Relaxed point defects in Ba3ZnO4 (Pnma)

Each is one defect in a periodic cell, named by the atoms that it adds and removes. Nearby atoms may have rearranged, and its site needn't be the most stable one. Unless it was free, the lattice is the bulk crystal's, which may come from another functional.

O in place of one Ba atom (Ba23O33Zn8, charge -3, atomic moments summing to 0.9 μB), loosely relaxed in r2SCAN:
64
Lattice="7.8022 0 7.8722 -7.8022 0 7.8722 7.8022 -9.2713 0" pbc="T T T"
O 2.312 -2.259 1.913
Ba 4.137 -4.187 2.13
Ba 8.154 -9.121 2.194
O 4.05 -6.951 2.97
O 7.76 -6.956 3.777
O 5.94 -9.013 3.934
Zn 5.813 -6.956 3.937
O 5.946 -4.896 3.928
Zn 2.14 -2.452 3.901
O 1.619 -4.33 4.059
O 1.324 -0.809 4.463
Ba -1.367 -2.298 4.551
Ba 6.438 -2.337 4.557
O 3.93 -2.321 4.76
Ba 11.446 -8.838 5.496
Ba 3.778 -8.892 5.678
Ba 3.78 -5.017 5.674
O 1.758 -6.956 5.788
O 9.698 -6.956 5.946
Ba 7.683 -8.7 6.013
O 5.486 -6.955 5.973
Ba 7.683 -5.213 6.012
Ba -0.153 -5.065 6.151
O 0.001 -2.372 6.959
O 7.807 -2.257 6.966
Ba 2.435 -2.293 7.256
O -2.491 -4.19 7.504
O 5.304 -0.452 7.496
O 5.494 -4.153 7.74
O -2.316 -0.489 7.74
Zn 1.854 -6.947 7.812
Zn 9.648 -6.954 7.892
Zn -1.713 -2.423 7.92
Zn 6.093 -2.212 7.92
O 2.413 -8.805 8.08
O 10.178 -8.838 8.13
O 2.4 -5.082 8.066
O 10.18 -5.072 8.13
O -0.123 -6.953 8.277
Ba 13.005 -6.945 8.283
Ba 5.383 -6.956 8.472
O 7.836 -6.956 8.72
Ba 8.002 -4.129 9.603
Ba 0.197 -0.506 9.602
O 2.312 -2.377 9.79
O -1.514 -2.491 9.896
O 6.282 -2.145 9.894
Ba 4.122 -4.259 9.971
Ba -3.685 -0.372 9.977
Ba 4.141 -0.445 9.996
Ba 0.353 -4.782 10.07
O 3.997 -6.943 10.826
Ba 9.336 -6.953 11.171
O 6.342 -8.845 11.522
O 6.344 -5.062 11.524
Zn 5.745 -6.954 11.735
Zn 2.142 -2.184 11.776
O 1.62 -0.306 11.928
O 1.315 -3.822 12.342
O 3.928 -2.324 12.639
Ba 3.642 -5.077 13.363
O 5.543 -6.955 13.711
Ba 7.647 -8.838 14.028
Ba 2.439 -2.355 15.124

O in place of one Zn atom (Ba24O33Zn7, charge -2), loosely relaxed in r2SCAN:
64
Lattice="7.8022 0 7.8722 -7.8022 0 7.8722 7.8022 -9.2713 0" pbc="T T T"
Ba 5.181 -6.712 0.571
O 2.251 -2.472 1.959
Ba 0.252 -0.585 1.966
Ba 4.193 -4.185 2.38
O 3.91 -7.066 3.063
O 6.509 -5.426 3.445
O 6.185 -9.055 3.897
Zn 5.695 -7.134 3.918
Zn 2.122 -2.465 3.946
O 1.455 -4.284 4.172
O 1.507 -0.651 4.344
O 3.996 -2.538 4.636
Ba -1.422 -2.387 4.599
Ba 11.473 -8.693 5.534
Ba 3.675 -8.939 5.734
O 1.744 -6.943 5.733
O 9.38 -6.881 5.728
Ba 3.655 -5.145 5.771
O 5.513 -6.982 5.943
Ba 7.484 -5.037 5.902
Ba 7.581 -8.814 6.117
Ba -0.074 -5.118 6.155
O 7.771 -2.528 7.024
O 0.005 -2.189 7.133
Ba 2.565 -2.081 7.146
O 5.153 -0.833 7.272
O -2.367 -4.114 7.629
O -2.357 -0.392 7.731
Zn 9.56 -6.893 7.759
O 2.106 -4.532 7.81
O 5.406 -4.38 7.786
Zn 5.981 -2.484 7.857
Zn -1.823 -2.27 7.927
O 10.259 -8.708 8.009
O -5.51 -0.094 7.99
O 10.313 -5.156 8.145
Ba 5.256 -6.967 8.52
O 7.764 -6.946 8.617
O 2.477 -5.653 8.703
O -0.351 -7.484 8.895
Ba 0.177 -0.358 9.507
Ba 7.987 -4.331 9.586
Ba 0.221 -4.016 9.603
O 2.325 -2.156 9.744
O 6.159 -2.336 9.869
Ba 4.226 -0.381 9.895
O -1.67 -2.288 9.984
Ba -3.807 -0.474 9.963
Ba 4.074 -4.139 10.094
Ba 1.318 -6.825 10.913
O 3.841 -6.944 11.143
Ba 9.241 -7.094 11.199
O 6.267 -8.687 11.304
O 6.23 -5.023 11.603
Zn 5.749 -6.91 11.834
Zn 2.112 -2.233 11.758
O 1.51 -4.103 11.962
O 1.363 -0.48 12.082
Ba -1.352 -1.751 12.549
O 3.903 -2.365 12.648
Ba 3.685 -5.088 13.432
O 5.643 -6.957 13.844
Ba 7.932 -8.671 14.524
Ba 2.456 -2.52 15.145

O in place of one Zn atom (Ba24O33Zn7, charge -1, atomic moments summing to 0.9 μB), loosely relaxed in r2SCAN:
64
Lattice="7.8022 0 7.8722 -7.8022 0 7.8722 7.8022 -9.2713 0" pbc="T T T"
Ba 5.19 -6.733 0.583
Ba 0.238 -0.567 1.949
O 2.248 -2.451 1.951
Ba 4.184 -4.178 2.36
O 3.915 -7.055 3.07
O 6.509 -5.417 3.474
O 6.194 -9.04 3.88
Zn 5.699 -7.129 3.923
Zn 2.113 -2.439 3.938
O 1.447 -4.256 4.168
O 1.498 -0.629 4.329
O 3.981 -2.522 4.641
Ba -1.416 -2.367 4.602
Ba 11.477 -8.704 5.543
Ba 3.672 -8.928 5.723
O 1.744 -6.936 5.723
O 9.399 -6.885 5.745
Ba 3.671 -5.143 5.725
O 5.521 -6.985 5.941
Ba 7.492 -5.042 5.932
Ba 7.592 -8.814 6.122
Ba -0.093 -5.114 6.135
O 7.765 -2.527 7.038
O 0.013 -2.212 7.139
Ba 2.572 -2.082 7.138
O 5.161 -0.809 7.296
O -2.374 -4.118 7.641
O -2.364 -0.403 7.717
Zn 9.568 -6.902 7.77
O 2.084 -4.597 7.818
O 5.356 -4.36 7.774
Zn 5.973 -2.475 7.87
Zn -1.821 -2.273 7.927
O 10.247 -8.728 8.019
O -5.508 -0.07 7.99
O 10.317 -5.159 8.155
Ba 5.273 -6.973 8.5
O 7.769 -6.94 8.617
O 2.487 -5.674 8.671
O -0.299 -7.406 8.874
Ba 0.173 -0.373 9.505
Ba 7.993 -4.31 9.584
Ba 0.172 -4.04 9.611
O 2.318 -2.225 9.728
O 6.148 -2.339 9.882
Ba 4.204 -0.398 9.919
O -1.674 -2.284 9.989
Ba -3.799 -0.467 9.972
Ba 4.113 -4.155 10.128
Ba 1.319 -6.836 10.964
O 3.859 -6.925 11.109
Ba 9.241 -7.075 11.189
O 6.268 -8.682 11.332
O 6.25 -5.039 11.609
Zn 2.109 -2.27 11.741
Zn 5.744 -6.909 11.834
O 1.524 -4.135 11.953
O 1.372 -0.51 12.033
O 3.896 -2.365 12.629
Ba -1.369 -1.777 12.564
Ba 3.693 -5.081 13.473
O 5.635 -6.952 13.839
Ba 7.93 -8.655 14.506
Ba 2.446 -2.501 15.142

Zn in place of one O atom (Ba24O31Zn9, charge +2), loosely relaxed in r2SCAN:
64
Lattice="7.8022 0 7.8722 -7.8022 0 7.8722 7.8022 -9.2713 0" pbc="T T T"
Ba 5.315 -6.853 0.624
Ba 0.061 -0.398 1.784
O 2.218 -2.157 1.854
Ba 4.05 -4.177 2.256
O 3.88 -6.949 3.143
O 6.234 -8.83 3.707
O 6.264 -5.075 3.734
Zn 2.072 -2.262 3.88
Zn 5.727 -6.931 3.954
O 1.49 -4.096 4.2
O 1.513 -0.418 4.208
Ba -1.412 -2.37 4.513
Ba 6.5 -2.502 4.594
O 3.958 -2.298 4.683
Ba 3.823 -8.928 5.223
Ba 3.75 -5.084 5.691
O 9.528 -6.947 5.843
Ba 11.532 -8.844 5.85
O 1.674 -7.006 5.857
O 5.581 -7.024 5.991
Ba 7.658 -8.806 6.084
Ba -0.211 -5.055 6.116
Ba 7.663 -5.133 6.16
O 7.826 -2.342 7.048
O -0.215 -2.043 7.081
Ba 2.3 -2.367 7.16
O 5.444 -0.491 7.629
O -2.415 -4.181 7.672
O 5.439 -4.239 7.661
Zn 1.741 -6.8 7.824
O -3.263 -0.624 7.758
Zn 9.654 -6.941 7.863
Zn 6.011 -2.363 7.869
O 2.253 -4.93 7.98
Zn -1.946 -2.303 7.968
Zn 2.994 -8.83 8.148
O 10.21 -8.807 8.082
O 10.215 -5.092 8.136
Ba 5.424 -6.848 8.527
O 7.846 -6.962 8.679
O 0.001 -6.939 8.712
Ba 7.988 -4.184 9.637
Ba 0.273 -0.417 9.643
Ba 0.165 -4.212 9.66
O 2.222 -2.32 9.709
O 6.134 -2.32 9.878
O -1.655 -2.244 9.928
Ba 4.089 -0.456 9.864
Ba 4.057 -4.173 10.018
Ba -3.503 -0.51 10.569
O 3.945 -6.937 10.988
Ba 1.486 -6.992 11.205
Ba 9.176 -6.898 11.21
O 6.477 -8.7 11.553
O 6.313 -5.067 11.575
Zn 2.105 -2.336 11.74
Zn 5.747 -6.921 11.846
O 1.524 -0.487 12.01
O 1.448 -4.158 12.059
O 3.928 -2.394 12.532
Ba 3.764 -5.11 13.471
Ba 7.6 -8.887 13.938
O 5.596 -6.955 13.857
Ba 2.507 -2.588 15.091

Zn in place of one O atom (Ba24O31Zn9, charge +4), loosely relaxed in r2SCAN:
64
Lattice="7.8022 0 7.8722 -7.8022 0 7.8722 7.8022 -9.2713 0" pbc="T T T"
Ba 5.639 -6.919 0.794
O 2.201 -2.456 1.835
Ba 0.28 -0.452 1.775
Ba 4.177 -4.201 2.232
O 3.948 -6.953 2.965
Ba 9.218 -6.938 3.424
O 6.381 -8.78 3.63
O 6.399 -5.136 3.617
Zn 2.106 -2.397 3.856
Zn 5.729 -6.954 3.959
O 1.368 -4.167 4.232
O 1.531 -0.53 4.2
Ba -1.318 -2.29 4.451
O 3.976 -2.563 4.563
Ba 3.952 -0.051 5.39
Ba 3.739 -8.863 5.671
Ba 3.747 -5.042 5.693
O 1.607 -6.954 5.931
O 5.672 -6.953 5.941
Ba 7.518 -8.959 6.091
Ba 7.533 -4.948 6.078
Ba -0.151 -5.003 6.183
Zn 11.05 -6.958 6.932
O -0.038 -2.341 6.994
O 7.755 -2.311 6.992
Ba 2.4 -2.326 7.216
O 9.903 -8.438 7.41
O 9.907 -5.476 7.415
O 5.455 -4.221 7.624
O -2.381 -0.454 7.585
O 5.257 -0.509 7.634
O -2.496 -4.173 7.686
Zn 1.859 -6.954 7.887
Zn -1.819 -2.328 7.868
Zn 5.972 -2.323 7.864
O 2.394 -8.875 8.013
O 2.404 -5.033 8.021
Zn 8.993 -6.959 8.226
Ba 5.159 -6.944 8.403
O 0.225 -6.953 8.978
O 7.531 -6.954 9.272
Ba 0.275 -4.168 9.63
Ba 7.858 -4.235 9.728
O 2.195 -2.168 9.708
Ba 0.064 -0.392 9.755
Ba 4.05 -4.152 9.925
O -1.645 -2.288 9.866
O 6.163 -2.329 9.86
Ba -3.752 -0.47 9.898
Ba 4.186 -0.428 10.075
O 3.822 -6.957 10.839
Ba 9.293 -6.941 11.404
Zn 2.108 -2.25 11.724
O 6.149 -8.813 11.784
Zn 5.554 -6.953 11.805
O 6.148 -5.093 11.782
O 1.568 -4.137 12.054
O 1.344 -0.5 12.134
Ba -1.318 -2.346 12.335
O 3.979 -2.082 12.42
Ba 3.978 -4.579 13.3
O 4.918 -6.958 13.989
Ba 7.635 -8.901 14.065
Ba 2.378 -2.271 15.086

Zn in place of one O atom (Ba24O31Zn9, charge -2), loosely relaxed in r2SCAN:
64
Lattice="7.8022 0 7.8722 -7.8022 0 7.8722 7.8022 -9.2713 0" pbc="T T T"
Ba 0.27 -0.385 1.721
O 2.364 -2.223 1.872
Ba 4.051 -4.246 2.063
O 4 -6.783 3.21
O 6.351 -8.746 3.634
O 6.368 -5.08 3.753
Zn 2.173 -2.201 3.877
Zn 5.835 -6.929 3.967
O 1.535 -4.053 4.217
O 1.483 -0.402 4.176
Ba 6.298 -2.437 4.563
Ba -1.373 -2.059 4.706
O 3.869 -2.368 4.828
Ba 3.671 -5.112 5.363
Ba 3.727 -8.874 5.631
Ba 11.582 -8.909 5.587
O 1.664 -7.006 5.739
O 9.45 -6.965 5.916
O 5.618 -7.001 5.994
Ba -0.197 -5.116 5.978
Ba 7.684 -4.964 6.175
Ba 7.587 -8.774 6.282
O 7.816 -2.256 7.057
O -2.694 -1.054 7.196
Ba 2.63 -2.609 7.254
O 0.09 -2.389 7.253
O 5.196 -3.995 7.437
O 5.34 -0.443 7.618
Zn 1.662 -6.987 7.744
O -2.245 -4.504 7.744
Zn -1.796 -2.609 7.846
Zn 9.453 -6.742 7.934
O 10.182 -4.854 7.942
Zn 6.008 -2.272 7.873
O 2.359 -5.159 8.031
O 2.56 -8.682 8.072
Ba 4.652 -6.51 8.29
Ba 13.048 -7.058 8.373
O 10.433 -8.331 8.527
O -0.028 -7.058 8.738
Zn 7.234 -7.15 9.191
Ba 0.179 -4.39 9.579
O 2.362 -2.327 9.735
Ba 0.189 -0.855 9.683
Ba -3.479 -0.388 9.824
Ba 8.011 -4.031 9.898
O -1.765 -2.492 9.853
O 6.177 -2.215 9.869
Ba 4.177 -0.441 10.071
Ba 4.26 -4.059 10.305
O 3.929 -6.926 11.043
Ba 9.42 -7.326 11.073
Ba 1.481 -6.991 11.297
Zn 5.901 -7.188 11.443
Zn 2.077 -2.376 11.749
O 5.962 -9.267 11.876
O 6.061 -4.397 12.022
O 1.595 -4.247 11.99
O 1.411 -0.567 12.055
O 3.897 -2.216 12.448
Ba 3.881 -5.126 13.493
O 5.687 -7.012 13.659
Ba 7.541 -8.91 13.924
Ba 2.519 -2.354 15.064

Zn in place of one O atom (Ba24O31Zn9, charge -4), loosely relaxed in r2SCAN:
64
Lattice="7.8022 0 7.8722 -7.8022 0 7.8722 7.8022 -9.2713 0" pbc="T T T"
Ba 5.492 -7.004 0.559
Ba 0.22 -0.358 1.724
Ba 3.873 -4.336 1.948
O 2.39 -2.19 1.89
O 3.976 -7.034 3.428
Ba 9.314 -6.997 3.47
O 6.42 -8.758 3.603
O 6.234 -5.13 3.624
Zn 2.184 -2.253 3.865
Zn 5.884 -6.978 4.005
O 1.62 -4.207 4.05
O 1.552 -0.413 4.129
Ba 6.29 -2.61 4.58
Ba -1.498 -1.984 4.659
O 3.84 -2.433 4.862
Ba 3.795 -5.096 5.422
Ba 11.602 -8.888 5.634
Ba 3.791 -8.795 5.573
O 1.738 -6.928 5.88
O 5.72 -6.964 6.033
O 9.548 -6.922 5.979
Ba -0.194 -5.035 5.963
Ba 7.776 -4.984 6.336
Ba 7.805 -8.874 6.395
O -0.031 -2.603 7.098
O 7.74 -2.094 7.09
Ba 2.492 -2.619 7.221
Ba -5.326 -2.077 7.177
O -2.581 -0.938 7.228
O 5.222 -3.918 7.421
O -2.323 -4.511 7.714
O 9.952 -4.437 7.736
O 5.434 -0.243 7.674
Zn 1.731 -6.951 7.844
Zn -1.862 -2.61 7.831
O 2.152 -0.257 7.751
Zn 5.917 -2.148 7.859
Zn 9.857 -6.805 8.04
O 2.658 -8.629 8.17
Ba 4.726 -6.618 8.328
O 2.471 -5.19 8.284
O 0.109 -7.008 8.912
Zn 7.38 -7.008 9.159
Ba 0.185 -4.342 9.628
Ba 0.147 -0.819 9.731
Ba 7.936 -3.89 9.8
O -1.828 -2.522 9.827
O 2.279 -2.394 9.82
Ba 3.855 -0.311 9.83
O 5.983 -2.122 9.861
Ba -3.452 -0.415 9.951
Ba 4.203 -4.041 10.226
O 3.961 -6.837 11.116
Ba 9.338 -7.025 11.232
Zn 5.931 -6.834 11.466
Zn 2.056 -2.34 11.8
O -1.778 -0.219 11.934
O 6.089 -4.412 11.954
O 1.422 -4.175 12.048
O 1.552 -0.431 11.981
O 3.83 -2.286 12.596
Ba 3.82 -5.053 13.538
O 5.768 -6.951 13.651
Ba 7.547 -8.883 13.815

Zn in place of one O atom (Ba24O31Zn9, charge +1, atomic moments summing to 0.5 μB), loosely relaxed in r2SCAN:
64
Lattice="7.8022 0 7.8722 -7.8022 0 7.8722 7.8022 -9.2713 0" pbc="T T T"
Ba 5.339 -6.835 0.637
Ba 0.083 -0.446 1.769
O 2.204 -2.225 1.874
Ba 4.05 -4.169 2.246
O 3.887 -6.953 3.167
O 6.264 -8.81 3.689
O 6.253 -5.06 3.739
Zn 2.073 -2.281 3.884
Zn 5.735 -6.924 3.962
O 1.497 -4.111 4.223
O 1.519 -0.426 4.189
Ba -1.404 -2.399 4.506
Ba 6.476 -2.457 4.583
O 3.956 -2.286 4.666
Ba 3.809 -8.924 5.277
Ba 3.738 -5.099 5.705
Ba 11.557 -8.842 5.801
O 1.676 -6.986 5.888
O 9.52 -6.954 5.854
O 5.603 -7.018 5.992
Ba 7.654 -8.818 6.065
Ba -0.197 -5.06 6.167
Ba 7.647 -5.132 6.157
O 7.8 -2.453 7.038
O -0.203 -2.026 7.091
Ba 2.318 -2.328 7.162
O 5.445 -0.518 7.61
O 5.404 -4.269 7.679
O -2.419 -4.148 7.668
O -3.2 -0.574 7.769
Zn 9.662 -6.976 7.873
Zn 1.819 -6.746 7.89
O 2.181 -4.821 7.926
Zn 5.997 -2.392 7.86
Zn 2.791 -8.903 8.043
Zn -1.966 -2.252 7.953
O 10.242 -8.834 8.066
O 10.252 -5.157 8.187
Ba 5.394 -6.903 8.533
O 7.842 -7.005 8.67
O 0.012 -6.874 8.707
Ba 8.017 -4.206 9.613
Ba 0.269 -0.408 9.623
Ba 0.155 -4.177 9.651
O 2.24 -2.311 9.715
O 6.139 -2.346 9.869
O -1.663 -2.231 9.923
Ba 4.109 -0.456 9.89
Ba 4.052 -4.191 10.006
Ba -3.552 -0.465 10.476
O 3.926 -6.869 11.125
Ba 1.46 -6.998 11.206
Ba 9.199 -6.922 11.237
O 6.455 -8.696 11.536
O 6.34 -5.058 11.58
Zn 2.11 -2.322 11.737
Zn 5.772 -6.909 11.864
O 1.531 -0.464 11.975
O 1.439 -4.138 12.053
O 3.943 -2.392 12.502
Ba 3.749 -5.116 13.46
O 5.624 -6.951 13.881
Ba 7.63 -8.898 13.964
Ba 2.523 -2.594 15.074

Zn in place of one O atom (Ba24O31Zn9, charge +3, atomic moments summing to 0.5 μB), loosely relaxed in r2SCAN:
64
Lattice="7.8022 0 7.8722 -7.8022 0 7.8722 7.8022 -9.2713 0" pbc="T T T"
Ba 0.188 -0.4 1.783
O 2.177 -2.425 1.865
Ba 4.151 -4.216 2.211
O 3.921 -6.955 2.994
O 6.344 -8.82 3.696
O 6.366 -5.088 3.683
Zn 5.752 -6.951 3.907
Zn 2.104 -2.399 3.875
O 1.396 -4.19 4.229
O 1.541 -0.541 4.22
O 3.987 -2.587 4.545
Ba -1.291 -2.231 4.482
Ba 3.993 -0.132 5.498
Ba 3.789 -8.863 5.665
Ba 3.791 -5.044 5.69
O 1.705 -6.956 5.936
O 5.683 -6.949 5.913
Ba 7.627 -8.905 6.117
Ba 7.629 -5.003 6.112
Ba -0.122 -5.007 6.188
Zn 10.502 -6.949 6.369
O -0.031 -2.335 7.001
O 7.771 -2.328 6.992
Ba 2.37 -2.389 7.281
O 10.095 -8.543 7.649
O 5.459 -4.228 7.631
O -2.37 -0.432 7.597
O 10.093 -5.366 7.651
O -2.387 -4.179 7.702
O 5.383 -0.484 7.663
Zn 1.828 -6.957 7.895
Zn -1.81 -2.294 7.876
Zn 5.996 -2.346 7.875
O 2.363 -8.865 8.074
O 2.368 -5.05 8.084
Zn 9.306 -6.957 8.388
Ba 13.094 -6.951 8.425
Ba 5.247 -6.947 8.398
O -0.012 -6.957 8.675
O 7.649 -6.955 9.169
Ba 0.166 -4.208 9.604
Ba 7.9 -4.248 9.73
O 2.163 -2.2 9.735
Ba 0.097 -0.378 9.759
O -1.643 -2.265 9.871
O 6.176 -2.348 9.869
Ba 4.06 -4.17 9.967
Ba -3.744 -0.459 9.951
Ba 4.158 -0.424 10.072
O 3.865 -6.957 10.674
Ba 1.474 -6.896 11.134
Ba 9.265 -6.943 11.45
Zn 2.103 -2.268 11.739
O 6.141 -8.801 11.828
O 6.142 -5.09 11.827
Zn 5.461 -6.945 11.855
O 1.591 -4.162 12.047
O 1.365 -0.502 12.135
Ba -1.298 -2.397 12.355
O 3.989 -2.064 12.392
Ba 4.01 -4.486 13.405
O 4.611 -6.948 13.818
Ba 7.666 -8.904 14.074
Ba 2.369 -2.217 15.149

Zn in place of one O atom (Ba24O31Zn9, charge -1, atomic moments summing to 0.4 μB), loosely relaxed in r2SCAN:
64
Lattice="7.8022 0 7.8722 -7.8022 0 7.8722 7.8022 -9.2713 0" pbc="T T T"
Ba 0.276 -0.38 1.718
O 2.357 -2.249 1.864
Ba 4.11 -4.243 2.082
O 4.026 -6.818 3.155
Ba 9.271 -6.999 3.42
O 6.382 -8.758 3.672
O 6.341 -5.079 3.776
Zn 2.175 -2.253 3.876
Zn 5.827 -6.944 3.969
O 1.568 -4.132 4.149
O 1.492 -0.447 4.169
Ba 6.359 -2.422 4.543
Ba -1.394 -2.107 4.677
O 3.901 -2.397 4.793
Ba 3.726 -5.083 5.387
Ba 11.584 -8.931 5.559
Ba 3.713 -8.899 5.657
O 1.656 -6.998 5.767
O 9.458 -6.994 5.91
O 5.583 -7.009 6.001
Ba -0.19 -5.078 5.985
Ba 7.58 -8.808 6.216
Ba 7.64 -4.997 6.176
O 7.833 -2.259 7.076
O 0.11 -2.327 7.193
Ba 2.635 -2.569 7.267
O -2.694 -1.003 7.264
O 5.222 -4.034 7.52
O 5.308 -0.456 7.607
O -2.267 -4.45 7.702
Zn 1.606 -6.953 7.753
Zn 9.46 -6.809 7.912
Zn -1.751 -2.567 7.851
Zn 6.013 -2.273 7.877
O 2.352 -5.136 8.041
O 10.179 -4.95 8.007
O 2.588 -8.595 8.14
Ba 13.039 -7.046 8.332
Ba 4.539 -6.592 8.298
O 10.296 -8.45 8.559
O -0.071 -7.042 8.741
Zn 7.212 -7.037 9.214
Ba 0.195 -4.364 9.605
Ba 0.272 -0.721 9.617
Ba 8.023 -4.036 9.839
O -1.654 -2.456 9.85
O 2.306 -2.335 9.752
O 6.197 -2.205 9.877
Ba -3.503 -0.441 9.852
Ba 4.176 -0.428 10.088
Ba 4.256 -4.045 10.267
Ba 9.443 -7.199 11.136
O 3.913 -6.897 11.058
Zn 5.866 -7.18 11.476
Zn 2.062 -2.352 11.763
O 5.96 -9.245 11.858
O 6.092 -4.468 11.947
O 1.541 -4.209 12.05
O 1.437 -0.505 12.006
O 3.888 -2.234 12.466
Ba 3.876 -5.138 13.451
O 5.711 -7.007 13.635
Ba 7.546 -8.911 13.918
Ba 2.536 -2.446 15.069

Zn in place of one O atom (Ba24O31Zn9, charge -3, atomic moments summing to 0.5 μB), loosely relaxed in r2SCAN:
64
Lattice="7.8022 0 7.8722 -7.8022 0 7.8722 7.8022 -9.2713 0" pbc="T T T"
Ba 0.252 -0.395 1.702
O 2.308 -2.228 1.876
Ba 4.085 -4.175 2.028
O 4.008 -6.592 3.141
O 6.267 -8.753 3.592
O 6.441 -5.081 3.777
Zn 5.807 -6.91 3.944
Zn 2.154 -2.112 3.882
O 1.493 -0.304 4.132
O 1.408 -3.836 4.436
Ba 6.325 -2.441 4.592
Ba -1.328 -2.095 4.701
O 3.883 -2.309 4.76
Ba 3.624 -5.055 5.322
Ba 3.734 -8.937 5.629
Ba 11.595 -8.879 5.649
O 1.698 -7.019 5.735
O 5.552 -7.023 5.933
O 9.461 -6.97 5.945
Ba -0.238 -5.187 5.978
Ba 7.666 -5.013 6.231
Ba 7.579 -8.728 6.292
O 7.796 -2.337 7.027
Ba 2.563 -2.585 7.213
O 0.059 -2.166 7.243
O -2.798 -1.072 7.244
O 5.081 -3.98 7.345
O 5.434 -0.485 7.637
Zn 1.619 -6.976 7.74
O -2.154 -4.471 7.781
O 10.273 -4.832 7.916
Zn -1.775 -2.561 7.853
Zn 6.016 -2.358 7.868
Zn 9.515 -6.753 8.012
O 2.237 -5.106 7.978
O 2.501 -8.689 8.081
Ba 4.548 -6.57 8.182
O 10.581 -8.381 8.441
Ba 13.05 -7.046 8.468
O -0.023 -7.062 8.787
Zn 7.279 -7.041 9.149
Ba 0.186 -4.362 9.593
O 2.312 -2.352 9.722
Ba 0.154 -0.767 9.705
O -1.727 -2.439 9.866
O 6.214 -2.307 9.855
Ba -3.537 -0.374 9.869
Ba 8.073 -4.111 9.989
Ba 4.233 -0.555 10.01
Ba 4.29 -4.133 10.277
O 3.981 -6.936 11.002
Ba 9.576 -7.563 11.109
Zn 6.01 -7.238 11.309
Ba 1.51 -6.977 11.299
Zn 2.096 -2.44 11.734
O 5.972 -9.249 11.862
O 6.034 -4.41 12.037
O 1.675 -4.316 11.991
O 1.316 -0.724 12.169
O 3.932 -2.194 12.386
Ba 3.902 -5.142 13.512
O 5.623 -7.037 13.807
Ba 7.506 -8.896 13.94
Ba 2.478 -2.365 15.041
